Relaxed structures: amorphous Hf64Si36 oxynitride with 30% N

A learned potential made each cell by melting and quenching, and DFT then relaxed it at 0 K.

A cell of the glass, with its volume free (Hf24N20O46Si14), relaxed in r2SCAN+rVV10:
104
Lattice="10.9545 0 0 0 10.9545 0 0 0 10.9545" pbc="T T T"
O 5.109 10.154 0.071
O 6.88 1.61 0.247
O 1.781 4.044 0.204
O 8.61 6.336 0.259
O 2.834 1.65 0.542
O 8.381 8.915 0.616
Hf 4.81 1.15 0.84
N 0.382 2.362 1.211
Si 2.04 2.823 1.403
O 3.563 5.724 1.421
N 1.442 7.777 1.387
Hf 10.099 10.116 1.478
O 5.93 6.941 1.694
Hf 2.579 9.625 1.758
O 6.681 10.725 1.815
Hf 7.807 7.382 1.882
N 5.488 2.431 2.258
O 8.8 2.933 2.278
Si 4.459 6.668 2.331
Hf 7.317 1.605 2.424
N 0.922 10.549 2.42
N 4.012 0.117 2.516
Si 10.39 3.104 2.46
O 10.944 4.727 2.48
Hf 0.271 6.773 2.621
O 9.806 8.328 2.659
N 3.86 8.24 2.797
N 2.69 3.172 2.909
O 8.487 5.976 3.101
O 9.093 10.935 3.05
Hf 5.417 9.699 3.207
O 7.227 8.645 3.432
Hf 4.189 1.999 3.771
N 0.088 2.551 3.944
O 4.637 6.102 3.933
N 1.561 6.418 4.106
Hf 0.782 0.636 4.235
O 6.37 0.751 4.162
Hf 1.399 4.19 4.174
Hf 8.922 9.328 4.427
Si 8.655 6.077 4.681
Hf 3.099 7.551 4.767
O 2.727 0.775 4.902
O 4.767 9.295 5.039
O 5.243 3.24 5.05
O 9.626 4.838 5.082
O 10.773 9.799 5.091
O 9.211 7.48 5.184
O 7.172 5.909 5.51
Hf 5.183 5.046 5.604
O 8.267 2.666 5.834
Hf 7.043 1.132 5.949
N 2.275 3.766 5.991
O 2.291 8.975 6.046
O 7.796 10.188 6.013
O 0.338 0.832 6.291
Si 9.295 3.814 6.32
O 3.533 6.145 6.276
Hf 3.866 10.449 6.405
N 5.204 1.04 6.812
Hf 0.693 9.818 6.949
O 10.628 3.387 7.04
Si 2.412 5.12 7.02
O 1.014 5.942 7.131
Hf 1.259 2.32 7.219
Si 7.389 5.918 7.232
O 8.541 4.798 7.379
N 5.914 5.22 7.642
O 2.402 0.27 7.669
O 7.773 7.395 7.75
N 4.805 9.253 7.817
Hf 6.845 9.379 7.776
O 10.891 8.192 7.861
O 9.26 1.411 8.376
Si 0.446 6.731 8.432
Si 5.523 1.251 8.466
O 2.883 4.647 8.465
O 6.359 2.717 8.646
O 8.912 9.73 8.652
N 6.826 0.253 8.835
O 0.347 10.661 8.898
Si 6.004 4.31 9.077
Si 9.753 0.091 9.206
N 9.961 6.188 9.164
N 1.113 2.253 9.298
O 4.253 1.206 9.489
N 1.666 6.929 9.618
Hf 2.225 0.585 9.665
Hf 9.008 7.954 9.669
O 6.757 8.621 9.701
Hf 4.443 8.768 9.732
Hf 8.225 2.284 9.83
O 7.529 4.5 9.788
Si 9.075 5.148 10.137
O 4.525 6.914 10.058
O 4.863 4.221 10.167
Hf 3.236 5.471 10.343
N 9.782 3.66 10.38
Si 0.404 3.102 10.572
O 10.673 8.742 10.639
N 2.45 9.545 10.552
Si 1.301 8.18 10.7
N 9.238 0.436 10.803
Hf 7.183 10.384 10.783

A cell of the glass, with its volume free (Hf23N18O43Si12), relaxed in r2SCAN+rVV10:
96
Lattice="10.6825 0 0 0 10.6825 0 0 0 10.6825" pbc="T T T"
O 0.828 8.178 0.186
O 4.615 10.064 0.236
Hf 10.248 1.009 0.287
O 0.699 5.282 0.332
O 8.513 1.901 0.498
N 7.735 4.509 0.615
Hf 4.444 2.431 0.84
O 3.193 4.001 1.022
Hf 8.936 8.83 1.21
O 6.969 9.391 1.157
O 5.938 6.222 1.525
Hf 1.238 3.909 1.554
O 0.65 2.008 1.689
O 2.546 9.48 1.707
O 3.135 1.224 1.764
O 10.424 10.238 1.779
Si 6.864 4.917 1.975
O 2.962 6.917 1.997
O 9.968 7.348 2.153
N 5.641 3.743 2.28
Hf 4.109 5.422 2.313
O 5.622 1.24 2.416
Hf 1.266 7.867 2.36
Hf 4.417 10.29 2.453
Hf 1.423 0.342 2.886
O 2.324 4.535 3.248
O 10.505 4.222 3.322
O 8.247 8.722 3.343
Si 5.915 2.516 3.439
N 7.655 5.511 3.481
O 5.63 9.32 3.675
O 1.034 9.188 3.857
O 3.251 0.018 4.027
Hf 9.364 7.056 4.059
Si 1.076 4.923 4.248
N 4.901 5.854 4.234
N 0.808 6.586 4.185
N 7.36 2.552 4.301
O 0.81 1.458 4.419
Si 6.449 6.361 4.375
Si 7.054 9.127 4.415
O 4.659 2.583 4.505
Hf 8.849 3.922 4.547
O 7.418 10.413 5.329
N 6.906 7.645 5.381
O 3.25 8.243 5.404
N 1.206 3.89 5.631
O 9.125 5.613 5.643
O 9.797 8.113 5.675
Si 1.323 2.14 5.768
Hf 1.143 8.057 5.933
Hf 3.917 6.471 5.962
Hf 3.373 10.204 5.994
Si 4.279 2.674 6.075
Hf 7.504 1.524 6.19
O 8.943 3.014 6.321
N 2.897 1.678 6.378
O 1.583 9.881 6.601
N 3.888 4.235 6.736
N 2.055 6.237 6.728
Si 2.157 4.582 6.929
O 5.171 9.927 6.993
O 0.445 1.82 7.112
N 5.627 2.105 7.063
Hf 9.216 6.934 7.299
O 4.794 7.079 7.6
Hf 6.374 8.419 7.678
O 8.538 0.849 7.834
O 8.383 8.859 7.816
O 0.256 7.804 7.96
Hf 10.039 3.451 8.088
O 7.395 6.478 8.08
O 1.599 3.875 8.271
O 10.12 5.448 8.384
Hf 1.901 1.534 8.616
O 3.269 10.488 8.604
Hf 5.083 0.734 8.659
Hf 4.973 3.659 8.656
Si 8.338 10.221 8.74
O 8.235 3.502 8.968
N 6.68 10.161 9.179
Si 4.422 6.854 9.26
N 3.653 2.289 9.443
Hf 0.953 6.659 9.524
N 2.886 7.414 9.534
O 0.172 2.4 9.619
N 5.044 5.347 9.658
N 5.729 7.871 9.753
O 1.229 0.161 9.998
N 6.055 2.405 10.056
Hf 7.109 6.14 10.074
O 9.226 10.077 10.088
Hf 2.534 9.345 10.306
Si 7.631 3.021 10.423
Si 6.063 9.321 10.536
O 8.494 7.439 10.555

A cell of the glass, with its volume free (Hf24N20O46Si14), relaxed in r2SCAN+rVV10:
104
Lattice="10.8668 0 0 0 10.8668 0 0 0 10.8668" pbc="T T T"
O 5.705 10.395 0.031
N 9.114 1.199 0.08
Hf 1.847 8.94 0.066
O 4.317 4.998 0.329
N 8.146 5.887 0.339
Hf 8.293 2.995 0.446
N 0.22 7.523 0.545
O 1.048 4.853 0.805
N 5.681 7.286 0.84
Hf 7.705 10.571 0.921
O 2.873 7.487 1.03
O 3.13 10.218 1.038
O 4.113 2.154 1.144
Hf 2.809 3.855 1.14
O 0.777 0.67 1.206
O 6.921 1.658 1.573
Hf 4.748 8.981 1.71
Si 8.63 5.678 1.92
N 9.132 4.039 2.021
Si 5.494 2.291 2.052
O 9.191 10.126 2.112
Hf 5.176 5.717 2.171
Hf 0.979 6.43 2.198
O 5.791 3.823 2.423
Hf 3.062 0.642 2.536
O 6.411 9.918 2.457
O 9.87 6.452 2.631
N 3.16 5.266 2.662
O 2.165 2.518 2.825
Hf 10.6 0.233 2.99
O 7.313 5.981 2.997
O 4.862 1.399 3.296
O 10.239 2.079 3.335
O 4.819 7.478 3.323
Si 10.042 3.689 3.393
O 4.051 9.94 3.436
O 1.619 10.742 3.723
O 1.52 7.484 3.849
N 0.773 4.567 3.871
Si 1.945 3.244 4.272
Hf 5.962 10.679 4.333
Hf 2.655 5.773 4.622
O 10.396 9.726 4.642
N 9.081 3.977 4.778
O 7.834 10.212 4.841
O 6.62 1.741 4.906
Hf 7.836 5.661 4.918
Si 4.895 7.712 4.948
N 3.44 3.672 5.013
Hf 1.535 9.185 5.183
O 0.943 2.655 5.434
O 5.565 6.305 5.444
O 9.729 6.353 5.416
O 5.571 9.039 5.446
O 3.356 7.481 5.537
Si 9.182 10.2 5.693
O 9.522 0.964 5.889
Hf 8.173 2.481 5.93
Hf 5.063 2.792 5.877
O 6.723 4.203 5.875
Hf 10.769 4.715 6.064
O 4.492 0.815 6.159
N 1.882 5.367 6.583
O 0.95 10.745 6.634
O 7.643 6.743 6.724
N 0.656 8.079 6.69
O 3.077 9.494 6.74
Hf 0.346 1.701 7.059
Hf 9.509 7.414 7.156
N 9.25 9.48 7.211
N 9.731 3.119 7.313
Si 4.081 10.621 7.327
O 6.896 2.049 7.525
Hf 6.07 5.777 7.486
Hf 2.349 7.342 7.527
O 2.239 2.461 7.65
N 4.992 3.823 7.883
N 10.198 5.543 8.006
O 4.209 6.391 8.027
Hf 2.933 4.405 8.136
O 5.356 9.924 8.136
Hf 0.211 9.679 8.201
O 7.574 4.436 8.376
Si 9.251 4.233 8.467
Si 6.415 3.152 8.601
N 3.576 0.477 8.931
O 1.804 8.678 8.991
Si 2.345 1.67 9.131
N 0.711 1.075 9.212
O 10.006 7.688 9.175
N 2.118 5.966 9.307
O 6.293 6.77 9.343
Si 4.727 10.206 9.631
O 2.589 3.068 9.972
O 9.706 3.924 9.994
Hf 0.179 5.84 10.01
O 3.989 8.787 10.071
O 6.593 2.908 10.154
Hf 4.231 6.742 10.177
N 10.682 9.832 10.35
Si 10.69 0.635 10.679
Si 9.772 8.431 10.659
Si 7.151 7.176 10.776
N 8.09 8.639 10.861

A cell of the glass, with its volume free (Hf24N20O46Si14), relaxed in r2SCAN+rVV10:
104
Lattice="10.7663 0 0 0 10.7663 0 0 0 10.7663" pbc="T T T"
Si 10.405 4.473 0.317
O 1.245 4.917 0.386
O 7.575 10.373 0.429
Hf 5.327 2.491 0.455
N 0.612 8.036 0.544
N 4.536 0.177 0.636
O 9.364 5.705 0.669
Hf 5.318 6.014 0.749
O 10.03 0.125 0.863
O 1.999 1.368 1.028
O 4.154 4.257 0.978
Si 8.466 0.803 1.256
O 9.908 3.357 1.37
N 7.223 2.099 1.477
Hf 1.992 6.779 1.45
Hf 9.588 7.501 1.478
Hf 6.022 9.5 1.467
Hf 1.145 10.045 1.591
O 5.291 7.697 1.779
Si 3.453 0.899 1.853
Hf 8.085 3.979 2.095
O 7.787 8.217 2.142
N 6.345 5.149 2.339
N 4.586 2.062 2.354
O 2.124 8.399 2.617
O 0.378 6.397 2.677
N 8.334 0.436 2.922
O 2.657 10.718 2.865
O 3.438 6.008 2.958
O 10.325 9.137 3.068
O 5.779 10.371 3.148
Hf 4.035 3.93 3.194
O 8.832 5.835 3.17
Hf 6.437 1.459 3.442
O 2.318 3.106 3.481
Hf 6.984 6.897 3.457
Si 9.6 10.525 3.694
O 0.109 0.749 3.859
O 7.825 3.191 3.915
Si 10.299 5.608 3.879
O 10.465 4.027 3.971
Hf 1.149 8.178 4.363
Si 3.909 6.532 4.523
Hf 0.832 2.515 4.574
N 5.333 7.436 4.586
O 5.254 2.903 4.659
N 0.078 6.567 5.163
O 8.031 7.193 5.173
N 3.887 4.966 5.274
N 2.686 7.359 5.335
O 9.132 10.204 5.284
O 7.107 1.184 5.541
O 0.996 9.551 5.815
Hf 8.012 3.141 5.881
Si 5.445 8.466 5.924
O 4.368 9.706 5.882
Si 4.793 3.737 6.014
O 6.823 9.311 6.104
Si 7.732 10.585 6.139
N 1.351 3.815 6.187
O 9.859 2.189 6.255
O 8.991 4.802 6.327
N 1.706 1.155 6.419
Hf 1.79 5.797 6.418
Hf 9.333 6.917 6.608
O 6.242 4.182 6.702
Hf 10.566 0.186 6.782
Hf 2.754 10.053 6.826
Si 2.188 2.652 7.124
N 3.952 2.754 7.164
O 5.238 7.555 7.27
O 8.484 0.217 7.532
Hf 10.401 3.9 7.725
O 0.142 5.861 7.707
O 10.027 8.56 7.684
O 8.133 3.192 8.064
O 2.369 8.426 8.119
O 2.67 5.703 8.225
O 8.053 6.55 8.253
N 3.558 0.286 8.6
Si 4.471 1.806 8.569
Hf 6.75 4.988 8.602
N 1.442 2.976 8.657
Hf 4.033 7.168 8.756
N 0.18 10.712 8.823
O 7.28 9.066 8.88
N 6.058 1.725 9.113
N 4.946 5.293 9.317
Hf 0.713 8.696 9.29
Si 7.542 2.426 9.381
Si 7.797 7.671 9.437
Hf 8.793 10.296 9.464
O 9.976 4.066 9.61
Hf 1.769 1.209 9.794
N 3.66 2.506 9.914
Hf 2.924 4.427 9.854
O 4.666 8.742 9.904
O 8.67 1.504 10.068
Si 3.793 10.088 10.092
O 9.144 8.229 10.241
O 7.107 3.804 10.288
O 6.883 6.731 10.373
N 2.138 9.893 10.495
O 3.315 6.563 10.74

A cell of the glass, with its volume free (Hf23N18O43Si12), relaxed in r2SCAN+rVV10:
96
Lattice="10.701 0 0 0 10.701 0 0 0 10.701" pbc="T T T"
O 7.476 3.287 0.225
O 1.24 9.481 0.21
N 8.636 0.173 0.422
O 5.265 7.238 0.489
O 9.82 4.703 0.61
Si 7.434 9.676 0.579
O 3.259 0.44 0.793
O 3.998 3.669 0.753
Hf 10.547 0.45 0.949
N 0.304 2.421 1.236
Si 2.394 9.854 1.299
Hf 2.269 3.256 1.54
O 6.358 5.101 1.514
Hf 10.55 6.422 1.555
Hf 8.155 4.346 1.847
O 3.205 8.549 1.842
N 1.653 5.208 1.946
Hf 6.503 7.136 2.03
N 7.066 9.113 2.137
N 1.305 10.422 2.491
N 8.588 6.265 2.556
O 0.157 7.956 2.806
O 9.51 10.347 2.9
O 2.919 2.168 3.185
Si 0.101 9.465 3.331
Si 3.56 8.111 3.374
O 6.854 1.035 3.514
O 8.157 3.342 3.543
N 5.112 7.458 3.539
Si 1.706 5.539 3.576
Hf 7.696 9.965 3.835
O 0.128 5.349 4.033
O 2.473 6.94 4.005
O 5.528 3.298 4.089
Hf 1.965 0.598 4.249
Si 6.932 2.491 4.162
O 3.118 9.282 4.401
O 0.704 2.034 4.645
O 2.343 4.433 4.593
Hf 9.088 6.551 4.687
O 8.869 8.534 4.805
Hf 3.777 3.103 4.889
O 0.525 9.872 4.862
Si 5.745 7.565 5.138
O 6.295 9.181 5.366
Hf 0.285 3.738 5.522
N 7.044 6.505 5.483
O 3.395 1.204 5.62
O 0.214 7.445 5.642
O 7.178 2.242 5.772
O 8.51 0.03 5.902
O 9.448 5.079 6.106
Hf 2.208 7.778 6.09
O 4.556 7.249 6.22
Hf 10.057 9.137 6.531
Si 8.468 1.521 6.624
N 9.726 2.595 6.771
O 4.285 3.569 6.781
O 2.41 6.01 6.871
O 2.73 9.614 6.915
Si 3.458 0.369 7.074
O 1.523 3.465 7.098
O 0.253 0.072 7.322
Hf 6.703 9.868 7.29
Hf 6.248 5.963 7.397
N 5.069 0.375 7.531
Hf 5.811 2.448 7.561
O 7.07 4.062 7.682
N 7.61 1.123 8.027
Hf 9.103 4.591 8.007
N 0.763 8.209 7.996
O 8.521 8.876 7.957
Hf 0.579 1.894 8.121
Hf 2.685 4.783 8.316
N 2.607 1.068 8.363
N 6.111 8.051 8.354
O 0.213 5.475 8.515
N 7.996 6.194 8.621
N 4.711 5.398 8.9
Hf 1.56 9.91 8.893
Si 7.725 7.795 8.974
Si 0.758 6.91 9.086
O 9.811 3.027 9.341
N 5.454 2.344 9.533
O 2.367 6.558 9.46
Hf 4.38 7.466 9.528
O 3.491 9.294 9.492
O 0.351 0.717 9.731
Hf 4.419 0.518 9.817
Hf 7.459 1.452 10.044
O 1.549 3.688 10.04
N 6.2 10.462 10.376
Hf 5.547 4.222 10.484
O 10.68 7.185 10.487
O 7.897 8.234 10.538
Si 0.007 3.47 10.648

A cell of the glass, with its volume free (Hf24N20O46Si14), relaxed in r2SCAN+rVV10:
104
Lattice="10.8719 0 0 0 10.8719 0 0 0 10.8719" pbc="T T T"
O 2.125 7.931 0.194
O 2.887 5.529 0.525
Si 5.68 2.465 0.593
Si 2.976 3.958 0.592
O 7.232 5.385 0.573
Si 3.432 7.067 0.647
N 10.569 9.589 0.665
Si 0.079 3.304 0.789
Si 4.065 0.157 0.874
O 4.729 9.52 0.935
O 4.437 3.434 1.035
Hf 0.856 0.147 1.403
O 1.637 3.442 1.359
O 6.85 8.431 1.396
Hf 8.655 9.663 1.403
O 5.36 1.057 1.472
O 10.412 1.898 1.535
O 6.98 2.79 1.493
N 9.933 4.422 1.494
Si 10.078 6.127 1.515
N 2.833 10.846 1.995
Hf 7.91 4.44 2.179
N 3.99 7.303 2.295
O 8.721 6.356 2.524
N 0.363 6.77 2.518
N 8.217 0.259 2.883
Hf 3.906 9.297 2.941
Hf 6.191 7.162 2.977
O 6.242 5.156 3.154
O 9.214 8.832 3.175
Hf 6.671 1.597 3.337
O 0.281 0.208 3.415
Hf 9.735 1.675 3.4
Hf 2.036 6.742 3.543
O 2.947 4.894 3.784
O 2.117 8.796 3.8
O 5.801 9.115 3.761
N 8.143 2.95 3.861
O 5.074 2.644 4.013
Hf 9.874 7.126 4.242
O 7.638 7.494 4.423
Hf 7.824 9.602 4.521
O 10.682 3.02 4.688
Hf 4.959 4.63 4.722
O 3.83 10.462 4.704
Hf 1.759 10.66 4.679
O 2.306 1.722 4.892
O 5.214 6.767 4.925
Hf 1.774 3.809 5.054
N 6.478 0.642 5.241
N 0.861 6.312 5.17
O 8.94 5.699 5.412
Hf 4.354 1.547 5.628
Hf 9.007 3.774 5.683
O 9.716 8.691 5.694
O 9.016 0.163 5.911
N 3.645 3.585 5.901
N 6.5 4.613 6.225
Hf 7.056 6.582 6.204
Hf 4.654 8.784 6.196
O 2.993 7.827 6.345
O 6.877 8.955 6.277
Si 7.567 0.867 6.511
N 0.902 10.387 6.526
O 7.896 2.433 6.825
Si 10.134 9.884 6.753
O 1.574 4.447 6.989
Hf 1.701 6.51 7.061
N 3.866 10.497 7.297
O 10.127 3.603 7.358
N 5.011 2.292 7.544
N 5.511 7.56 7.693
Si 2.153 10.764 7.727
Hf 3.161 3.576 7.853
O 8.173 6.902 7.894
Hf 6.551 3.551 8.025
N 7.265 0.226 8.065
N 2.197 1.612 8.099
O 3.508 5.676 8.328
Hf 7.287 8.804 8.285
O 0.541 7.237 8.411
N 9.516 9.706 8.351
Hf 5.16 0.559 8.716
Si 9.773 3.169 8.851
Si 4.883 6.48 8.857
O 9.511 1.584 9.028
O 6.022 5.269 9.016
O 1.688 9.895 9.032
Si 8.714 0.191 9.099
O 8.376 4.016 9.143
O 5.849 9.662 9.63
Si 2.392 1.619 9.764
Hf 8.134 5.996 9.843
O 6.056 2.317 9.919
Hf 0.586 8.52 9.948
O 2.805 3.276 9.964
O 10.84 3.542 10.035
O 7.234 7.792 10.052
N 3.778 0.791 10.256
N 4.727 7.252 10.421
O 8.182 10.689 10.575
O 1.163 1.298 10.702
Si 5.853 8.519 10.847
O 9.83 6.74 10.858
